Relaxed surfaces of CoInSc2 (Fm-3m)

Miller indices refer to the conventional cell with roughly a = 6.7 Å. A slab's termination, or an adsorbate's site, needn't be the most stable one. Unless it was free, the lattice is the bulk crystal's, which may come from another functional.

A (110) slab (12 Co, 12 In and 24 Sc atoms), relaxed in RPBE:
48
Lattice="8.3732 0 0 -2.7911 15.8323 0 0 0 19.7343" pbc="T T F"
In 2.791 1.979 7.188
In 0 5.937 7.189
In 5.582 9.895 7.188
In 2.791 13.853 7.189
Sc 5.61 1.004 7.486
Sc -0.028 2.954 7.486
Sc 2.824 4.968 7.476
Sc 5.55 6.906 7.476
Sc 0.028 8.92 7.486
Sc 2.764 10.87 7.486
Sc 5.615 12.884 7.476
Sc -0.033 14.822 7.476
Co 5.579 3.967 7.92
Co 2.795 7.907 7.92
Co -0.004 11.883 7.92
Co -2.787 15.823 7.92
Co 4.194 0.004 9.867
Sc 1.416 1.004 9.867
In 6.978 1.979 9.867
Sc 4.166 2.954 9.867
Co 1.389 3.954 9.867
Sc 7.002 4.958 9.867
In 4.187 5.937 9.867
Sc 1.372 6.917 9.867
Co -1.389 7.921 9.867
Sc 4.207 8.92 9.867
In 1.396 9.895 9.867
Sc -1.416 10.871 9.867
Co 4.18 11.87 9.867
Sc 1.419 12.874 9.867
In -1.396 13.853 9.867
Sc 4.163 14.833 9.867
Co 5.579 3.967 11.814
Co 2.795 7.907 11.814
Co -0.004 11.883 11.814
Co -2.787 15.823 11.814
Sc 5.61 1.004 12.249
Sc -0.028 2.954 12.249
Sc 0.028 8.92 12.249
Sc 2.764 10.87 12.249
Sc 2.824 4.968 12.258
Sc 5.55 6.906 12.258
Sc 5.615 12.884 12.258
Sc -0.033 14.822 12.258
In 2.791 1.979 12.546
In 0 5.937 12.545
In 5.582 9.895 12.546
In 2.791 13.853 12.545

A (110) slab with H added as an adsorbate (12 Co, 1 H, 12 In and 24 Sc atoms), relaxed in RPBE with the first 32 atoms held:
49
Lattice="8.3732 0 0 -2.7911 15.8323 0 0 0 19.7343" pbc="T T F"
In 2.791 1.979 5.938
In 0 5.937 5.939
In 5.582 9.895 5.938
In 2.791 13.853 5.939
Sc 5.61 1.004 6.236
Sc -0.028 2.954 6.236
Sc 2.824 4.968 6.226
Sc 5.55 6.906 6.226
Sc 0.028 8.92 6.236
Sc 2.764 10.87 6.236
Sc 5.615 12.884 6.226
Sc -0.033 14.822 6.226
Co 5.579 3.967 6.67
Co 2.795 7.907 6.67
Co -0.004 11.883 6.67
Co -2.787 15.823 6.67
Co 4.194 0.004 8.617
Sc 1.416 1.004 8.617
In 6.978 1.979 8.617
Sc 4.166 2.954 8.617
Co 1.389 3.954 8.617
Sc 7.002 4.958 8.617
In 4.187 5.937 8.617
Sc 1.372 6.917 8.617
Co -1.389 7.921 8.617
Sc 4.207 8.92 8.617
In 1.396 9.895 8.617
Sc -1.416 10.871 8.617
Co 4.18 11.87 8.617
Sc 1.419 12.874 8.617
In -1.396 13.853 8.617
Sc 4.163 14.833 8.617
Co -0.064 11.97 10.496
Co 8.183 0.276 10.641
Co 5.576 3.969 10.61
Co 2.589 8.2 10.648
Sc 5.531 1.119 11.003
Sc -0.122 3.075 11.008
Sc 2.963 4.685 11.009
Sc 5.795 6.676 11
Sc -0.047 9.035 11.004
Sc 2.689 10.985 11.001
Sc 5.732 12.597 11.003
Sc 0.184 14.613 11
In 2.533 1.724 11.348
In 0.359 6.097 11.367
In 5.331 9.616 11.357
In 3.115 14 11.36
H 4.938 4.89 11.832

A (110) slab (12 Co, 12 In and 24 Sc atoms), relaxed in RPBE with the first 32 atoms held:
48
Lattice="8.3732 0 0 -2.7911 15.8323 0 0 0 19.7343" pbc="T T F"
In 2.791 1.979 5.938
In 0 5.937 5.939
In 5.582 9.895 5.938
In 2.791 13.853 5.939
Sc 5.61 1.004 6.236
Sc -0.028 2.954 6.236
Sc 2.824 4.968 6.226
Sc 5.55 6.906 6.226
Sc 0.028 8.92 6.236
Sc 2.764 10.87 6.236
Sc 5.615 12.884 6.226
Sc -0.033 14.822 6.226
Co 5.579 3.967 6.67
Co 2.795 7.907 6.67
Co -0.004 11.883 6.67
Co -2.787 15.823 6.67
Co 4.194 0.004 8.617
Sc 1.416 1.004 8.617
In 6.978 1.979 8.617
Sc 4.166 2.954 8.617
Co 1.389 3.954 8.617
Sc 7.002 4.958 8.617
In 4.187 5.937 8.617
Sc 1.372 6.917 8.617
Co -1.389 7.921 8.617
Sc 4.207 8.92 8.617
In 1.396 9.895 8.617
Sc -1.416 10.871 8.617
Co 4.18 11.87 8.617
Sc 1.419 12.874 8.617
In -1.396 13.853 8.617
Sc 4.163 14.833 8.617
Co 5.524 4.041 10.505
Co -0.067 11.975 10.498
Co 2.581 8.216 10.645
Co 8.178 0.281 10.652
Sc 5.529 1.123 11.006
Sc -0.118 3.081 11.008
Sc 2.956 4.692 11.01
Sc 5.785 6.686 11
Sc -0.053 9.031 11.001
Sc 2.686 10.984 11.003
Sc 5.73 12.607 11
Sc 0.181 14.618 10.997
In 2.535 1.728 11.358
In 0.343 6.094 11.375
In 5.33 9.631 11.359
In 3.108 14.004 11.36

A (110) slab with OH added as an adsorbate (12 Co, 1 H, 12 In, 1 O and 24 Sc atoms, net moment 2.4 μB), relaxed in RPBE with the first 32 atoms held:
50
Lattice="8.3732 0 0 -2.7911 15.8323 0 0 0 19.7343" pbc="T T F"
In 2.791 1.979 5.938
In 0 5.937 5.939
In 5.582 9.895 5.938
In 2.791 13.853 5.939
Sc 5.61 1.004 6.236
Sc -0.028 2.954 6.236
Sc 2.824 4.968 6.226
Sc 5.55 6.906 6.226
Sc 0.028 8.92 6.236
Sc 2.764 10.87 6.236
Sc 5.615 12.884 6.226
Sc -0.033 14.822 6.226
Co 5.579 3.967 6.67
Co 2.795 7.907 6.67
Co -0.004 11.883 6.67
Co -2.787 15.823 6.67
Co 4.194 0.004 8.617
Sc 1.416 1.004 8.617
In 6.978 1.979 8.617
Sc 4.166 2.954 8.617
Co 1.389 3.954 8.617
Sc 7.002 4.958 8.617
In 4.187 5.937 8.617
Sc 1.372 6.917 8.617
Co -1.389 7.921 8.617
Sc 4.207 8.92 8.617
In 1.396 9.895 8.617
Sc -1.416 10.871 8.617
Co 4.18 11.87 8.617
Sc 1.419 12.874 8.617
In -1.396 13.853 8.617
Sc 4.163 14.833 8.617
Co 5.39 4.249 10.614
Co 2.735 8.016 10.569
Co 0.056 11.774 10.569
Co -2.599 15.542 10.614
Sc 2.777 4.971 10.991
Sc 5.509 6.922 11.016
Sc 0.034 8.917 11.008
Sc 2.757 10.873 11.008
Sc 5.655 12.869 11.016
Sc 0.014 14.82 10.991
Sc 5.631 1.03 11.109
Sc -0.049 2.928 11.109
In 2.791 1.979 11.281
In -0.061 5.929 11.284
In 5.582 9.895 11.305
In 2.852 13.862 11.284
O 6.978 1.979 12.408
H 6.978 1.979 13.377

A (110) slab (12 Co, 12 In and 24 Sc atoms, net moment 0.2 μB), relaxed in RPBE with the first 32 atoms held:
48
Lattice="8.3732 0 0 -2.7911 15.8323 0 0 0 19.7343" pbc="T T F"
In 2.791 1.979 5.938
In 0 5.937 5.939
In 5.582 9.895 5.938
In 2.791 13.853 5.939
Sc 5.61 1.004 6.236
Sc -0.028 2.954 6.236
Sc 2.824 4.968 6.226
Sc 5.55 6.906 6.226
Sc 0.028 8.92 6.236
Sc 2.764 10.87 6.236
Sc 5.615 12.884 6.226
Sc -0.033 14.822 6.226
Co 5.579 3.967 6.67
Co 2.795 7.907 6.67
Co -0.004 11.883 6.67
Co -2.787 15.823 6.67
Co 4.194 0.004 8.617
Sc 1.416 1.004 8.617
In 6.978 1.979 8.617
Sc 4.166 2.954 8.617
Co 1.389 3.954 8.617
Sc 7.002 4.958 8.617
In 4.187 5.937 8.617
Sc 1.372 6.917 8.617
Co -1.389 7.921 8.617
Sc 4.207 8.92 8.617
In 1.396 9.895 8.617
Sc -1.416 10.871 8.617
Co 4.18 11.87 8.617
Sc 1.419 12.874 8.617
In -1.396 13.853 8.617
Sc 4.163 14.833 8.617
Co 8.37 -0.001 10.493
Co 2.797 7.91 10.494
Co 5.39 4.287 10.671
Co 0.212 11.545 10.66
Sc 5.757 0.641 11.002
Sc 0.273 2.727 10.983
Sc 2.701 5.166 11.015
Sc 5.443 7.071 11.012
Sc 0.131 8.759 11.002
Sc 2.86 10.687 11.011
Sc 5.303 13.107 10.987
Sc -0.185 15.198 11.012
In 5.86 10.136 11.349
In -0.299 5.687 11.362
In 3.267 2.279 11.456
In 2.307 13.567 11.461
